Relaxed crystal structures

Co3SnB (Pm-3m), relaxed in r2SCAN:
{"group": "Pm-3m", "cell": {"a": 3.857}, "sites": [["Co", "3c", 0, 0.5, 0.5], ["Sn", "1a", 0, 0, 0], ["B", "1b", 0.5, 0.5, 0.5]]}
